Relaxed surfaces of Sb3Si6As (R3m)

Miller indices refer to the conventional cell with roughly a = 3.9 Å, c = 52.7 Å. A slab's termination, or an adsorbate's site, needn't be the most stable one. Unless it was free, the lattice is the bulk crystal's, which may come from another functional.

A (0001) slab (1 As, 3 Sb and 6 Si atoms), relaxed in r2SCAN+rVV10 with the first 3 atoms held:
10
Lattice="3.9026 0 0 -1.9513 3.3798 0 0 0 30.3677" pbc="T T F"
Si 1.951 1.127 13.803
Sb 0 0 15.038
Sb 0 2.253 18.681
Sb 0 0 7.146
Si 0 2.253 8.379
Si 0 2.253 10.715
Si 1.951 1.127 11.466
Si 1.951 1.127 19.908
Si 1.951 1.127 22.226
As 0 0 23.222

A (0001) slab (1 As, 3 Sb and 6 Si atoms), relaxed in r2SCAN+rVV10 with the first 3 atoms held:
10
Lattice="3.9026 0 0 -1.9513 3.3798 0 0 0 30.0431" pbc="T T F"
As 1.951 1.127 11.686
Sb 0 0 15.005
Si 0 2.253 16.239
Sb 0 0 7.143
Si 0 2.253 8.37
Si 0 2.253 10.687
Si 0 2.253 18.577
Si 1.951 1.127 19.328
Si 1.951 1.127 21.664
Sb 0 0 22.897

A (1 0 -1 22) slab (5 As, 15 Sb and 30 Si atoms), relaxed in r2SCAN+rVV10 with the first 26 atoms held:
50
Lattice="3.9026 0 0 0 31.4785 0 0 0 26.7496" pbc="T T F"
As 1.951 23.477 11.11
Si 1.951 3.343 11.24
Sb 0 16.239 11.217
Si 0 21.974 11.202
Si 0 4.694 11.343
Sb 0 10.445 11.307
Si 1.951 8.796 11.585
Si 0 20.545 13.027
Si 1.951 1.901 13.082
As 0 26.138 13.194
Si 0 6.004 13.324
Sb 1.951 18.9 13.3
Si 1.951 24.635 13.286
Sb 0 0.253 13.359
Si 1.951 7.355 13.426
Sb 1.951 13.106 13.391
Si 0 11.457 13.669
Si 1.951 23.206 15.111
Si 0 4.562 15.165
As 1.951 28.799 15.277
Sb 1.951 2.914 15.442
Si 1.951 8.665 15.408
Sb 0 21.561 15.384
Si 0 27.296 15.369
Si 0 10.016 15.51
Sb 0 15.767 15.474
Sb 0 4.024 7.691
Si 1.951 0.503 8.709
Si 1.951 2.832 8.936
As 0 20.899 9.074
Sb 1.951 7.66 9.177
Si 0 5.987 9.439
Si 1.951 19.575 9.48
Si 0 31.403 9.759
Si 1.951 17.828 10.972
Sb 1.951 28.282 11.303
Si 0 29.887 11.511
Si 1.951 14.2 15.659
Si 0 25.961 17.246
Si 1.951 7.271 17.255
Sb 1.951 24.306 17.5
Sb 0 5.62 17.573
Si 1.951 28.979 17.712
Si 0 10.253 17.918
Si 0 12.524 17.895
Si 1.951 13.747 17.95
Si 1.951 31.255 18.171
As 0 1.052 18.262
Sb 0 27.859 19.013
Sb 1.951 9.073 19.135
